Relaxed surfaces of ThPd3 (P63/mmc)

Miller indices refer to the conventional cell with roughly a = 5.9 Å, c = 5.0 Å. A slab's termination, or an adsorbate's site, needn't be the most stable one. Unless it was free, the lattice is the bulk crystal's, which may come from another functional.

A (0001) slab with H added as an adsorbate (HPd12Th4), relaxed in RPBE with the first 8 atoms held:
17
Lattice="5.9219 0 0 -2.961 5.1285 0 0 0 23.2556" pbc="T T F"
Pd 1.495 0.863 6.656
Pd 4.427 0.863 6.656
Th 0 3.419 6.657
Pd 2.961 3.403 6.656
Pd 0 1.665 9.115
Th 2.961 1.71 9.1
Pd -1.519 4.296 9.115
Pd 1.519 4.296 9.115
Th 0.001 3.419 11.606
Pd 1.441 0.832 11.67
Pd 4.482 0.832 11.671
Pd 2.962 3.466 11.671
Pd 0 1.71 14.129
Th 2.961 1.709 14.109
Pd -1.48 4.273 14.129
Pd 1.479 4.273 14.13
H 0 3.419 14.934

A (0001) slab with CO added as an adsorbate (COPd12Th4), relaxed in RPBE with the first 8 atoms held:
18
Lattice="5.9219 0 0 -2.961 5.1285 0 0 0 23.2556" pbc="T T F"
Pd 1.495 0.863 6.656
Pd 4.427 0.863 6.656
Th 0 3.419 6.657
Pd 2.961 3.403 6.656
Pd 0 1.665 9.115
Th 2.961 1.71 9.1
Pd -1.519 4.296 9.115
Pd 1.519 4.296 9.115
Th 0.001 3.421 11.604
Pd 1.436 0.812 11.681
Pd 4.486 0.813 11.679
Pd 2.961 3.441 11.671
Pd 0 1.849 14.053
Th 2.962 1.711 14.162
Pd -1.532 4.376 14.209
Pd 1.531 4.375 14.204
C 2.969 4.144 15.825
O 2.966 4.548 16.931

A (0001) slab with CO added as an adsorbate (COPd12Th4), relaxed in RPBE with the first 8 atoms held:
18
Lattice="5.9219 0 0 -2.961 5.1285 0 0 0 23.2556" pbc="T T F"
Pd 1.495 0.863 6.656
Pd 4.427 0.863 6.656
Th 0 3.419 6.657
Pd 2.961 3.403 6.656
Pd 0 1.665 9.115
Th 2.961 1.71 9.1
Pd -1.519 4.296 9.115
Pd 1.519 4.296 9.115
Pd 4.467 0.841 11.641
Th -0.003 3.421 11.62
Pd 1.429 0.821 11.704
Pd 2.966 3.483 11.705
Th 2.921 1.735 14.122
Pd -0.09 1.775 14.073
Pd 1.381 4.319 14.071
Pd -1.627 4.361 14.321
C -1.947 4.559 16.228
O -2.021 4.591 17.385

A (0001) slab with CO added as an adsorbate (COPd12Th4), relaxed in RPBE with the first 8 atoms held:
18
Lattice="5.9219 0 0 -2.961 5.1285 0 0 0 23.2556" pbc="T T F"
Pd 1.495 0.863 6.656
Pd 4.427 0.863 6.656
Th 0 3.419 6.657
Pd 2.961 3.403 6.656
Pd 0 1.665 9.115
Th 2.961 1.71 9.1
Pd -1.519 4.296 9.115
Pd 1.519 4.296 9.115
Th 0 3.421 11.574
Pd 1.444 0.836 11.704
Pd 4.478 0.836 11.705
Pd 2.961 3.463 11.704
Pd 0 1.722 14.177
Th 2.961 1.713 14.178
Pd -1.474 4.274 14.177
Pd 1.473 4.274 14.177
C -0.001 3.423 15.528
O -0.001 3.423 16.723
